Relaxed structures: F-43m LiAlGe(110) on I-42d CuInSe2(110)

2 cells of LiAlGe(110) on 1 of CuInSe2(110), with [1-1-2] along [1-11]; the film is strained by −2.4% and −2.8% in the plane and +1.1% along its normal. The learned potential PET-MAD placed the film on the substrate, for up to three pairs of terminations. DFT then relaxed up to 6 Å on each side of the interface, with the rest of the substrate held and the rest of the film rigid, and the same atoms of each slab alone.

The interface (22 Al, 11 Cu, 22 Ge, 11 In, 22 Li and 22 Se atoms), relaxed in r2SCAN+rVV10:
110
Lattice="7.1032 0 0 -2.3901 6.689 0 0 0 57.6" pbc="T T F"
Se 2.552 0.927 6.64
Se 4.715 4.078 6.807
Cu 2.667 3.074 7.528
In -1.908 6.515 7.512
Cu 3.309 0.126 8.749
Se 1.193 4.343 8.852
In 5.916 3.265 8.954
Se 5.732 0.689 9.085
Se 2.285 0.762 10.853
In 2.359 3.377 10.976
Cu 4.705 6.684 10.96
Se 4.801 4.273 11.111
Se 5.988 0.937 12.901
In 3.552 0 13.025
Cu -1.195 3.345 13.025
Se 1.099 4.08 13.148
Se 4.65 4.08 14.947
In 0 0 15.07
Cu 2.357 3.345 15.07
Se 2.436 0.937 15.194
Se 1.241 4.282 16.992
Cu 3.552 0 17.116
In -1.195 3.345 17.116
Se 5.845 0.735 17.24
Se 2.294 0.735 19.038
Cu 0 0 19.162
In 2.357 3.345 19.162
Se 4.793 4.282 19.285
Se 5.988 0.937 21.084
In 3.552 0 21.207
Cu -1.195 3.345 21.207
Se 1.099 4.08 21.331
Se 4.66 4.092 23.117
Cu 2.386 3.329 23.214
In 0.003 0.016 23.257
Se 2.446 0.942 23.383
Se 1.282 4.341 25.09
In -1.105 3.326 25.212
Cu 3.579 0.052 25.319
Se 5.881 0.747 25.449
Se 2.336 0.797 27.279
In 2.266 3.442 27.32
Se 4.79 4.388 27.338
Cu -0.036 0.173 27.512
Ge 5.794 1.022 29.34
Al 3.493 0.181 29.395
Li 1.055 1.737 29.354
Al 5.835 3.461 29.444
Ge 1.038 4.378 29.436
Li 3.474 5.261 29.401
Al 6.951 0.217 31.495
Ge 2.251 1.005 31.49
Li 4.645 1.827 31.498
Al 2.25 3.515 31.516
Ge 4.616 4.372 31.497
Li -0.124 5.2 31.56
Al 3.441 0.185 33.629
Ge 5.809 1.016 33.645
Li 1.089 1.828 33.627
Al 5.796 3.525 33.631
Ge 1.071 4.355 33.637
Li 3.454 5.191 33.63
Al 6.987 0.186 35.756
Ge 2.26 1.014 35.758
Li 4.64 1.841 35.758
Al 2.24 3.531 35.756
Ge 4.617 4.359 35.758
Li -0.106 5.186 35.758
Al 3.435 0.186 37.883
Ge 5.812 1.014 37.884
Li 1.089 1.841 37.884
Al 5.792 3.531 37.883
Ge 1.065 4.359 37.884
Li 3.445 5.186 37.884
Al 6.987 0.186 40.009
Ge 2.26 1.014 40.011
Li 4.64 1.841 40.011
Al 2.24 3.531 40.009
Ge 4.617 4.359 40.011
Li -0.106 5.186 40.011
Al 3.435 0.186 42.136
Ge 5.812 1.014 42.137
Li 1.089 1.841 42.137
Al 5.792 3.531 42.136
Ge 1.065 4.359 42.137
Li 3.445 5.186 42.137
Al 6.987 0.186 44.262
Ge 2.26 1.014 44.264
Li 4.64 1.841 44.264
Al 2.24 3.531 44.262
Ge 4.617 4.359 44.264
Li -0.106 5.186 44.264
Al 3.442 0.184 46.389
Ge 5.821 1.01 46.369
Li 1.099 1.837 46.39
Al 5.798 3.528 46.389
Ge 1.074 4.355 46.369
Li 3.456 5.181 46.39
Ge 2.23 1.04 48.521
Li 4.625 1.857 48.472
Ge 4.587 4.384 48.521
Li -0.122 5.201 48.472
Al 6.938 0.224 48.58
Al 2.191 3.569 48.58
Al -0.984 3.306 50.184
Al 1.373 6.65 50.184
Ge 5.882 0.97 50.775
Ge 1.135 4.314 50.775
Li 1.262 1.728 50.993
Li 3.618 5.073 50.993

The strained slab of F-43m LiAlGe(110) alone (22 Al, 22 Ge and 22 Li atoms), relaxed in r2SCAN+rVV10:
66
Lattice="7.1032 0 0 -2.3901 6.689 0 0 0 35.84" pbc="T T F"
Li 1.248 1.734 6.923
Li 3.605 5.079 6.921
Ge 5.874 0.977 7.129
Ge 1.128 4.321 7.129
Al -1.006 3.323 7.716
Al 1.351 6.667 7.717
Al 6.94 0.227 9.35
Ge 2.219 1.051 9.387
Al 2.193 3.571 9.35
Ge 4.575 4.395 9.387
Li 4.608 1.87 9.475
Li -0.139 5.215 9.475
Al 3.435 0.195 11.547
Ge 5.813 1.022 11.542
Li 1.091 1.846 11.536
Al 5.792 3.539 11.547
Ge 1.066 4.367 11.542
Li 3.448 5.191 11.536
Al 6.979 0.201 13.664
Ge 2.252 1.029 13.665
Li 4.632 1.856 13.665
Al 2.232 3.546 13.664
Ge 4.609 4.373 13.665
Li -0.114 5.2 13.665
Al 3.427 0.201 15.79
Ge 5.804 1.029 15.791
Li 1.081 1.856 15.791
Al 5.784 3.546 15.79
Ge 1.057 4.373 15.791
Li 3.437 5.2 15.791
Al 6.979 0.201 17.917
Ge 2.252 1.029 17.918
Li 4.632 1.856 17.918
Al 2.232 3.546 17.917
Ge 4.609 4.373 17.918
Li -0.114 5.2 17.918
Al 3.427 0.201 20.043
Ge 5.804 1.029 20.044
Li 1.081 1.856 20.044
Al 5.784 3.546 20.043
Ge 1.057 4.373 20.044
Li 3.437 5.2 20.044
Al 6.979 0.201 22.17
Ge 2.252 1.029 22.171
Li 4.632 1.856 22.171
Al 2.232 3.546 22.17
Ge 4.609 4.373 22.171
Li -0.114 5.2 22.171
Al 3.434 0.198 24.296
Ge 5.813 1.025 24.276
Li 1.091 1.851 24.298
Al 5.79 3.543 24.296
Ge 1.066 4.369 24.276
Li 3.448 5.196 24.298
Ge 2.222 1.054 26.428
Li 4.617 1.871 26.379
Ge 4.579 4.399 26.428
Li -0.13 5.216 26.379
Al 6.93 0.239 26.488
Al 2.183 3.583 26.488
Al -0.992 3.32 28.091
Al 1.365 6.665 28.091
Ge 5.874 0.984 28.682
Ge 1.128 4.329 28.682
Li 1.254 1.743 28.9
Li 3.61 5.087 28.9
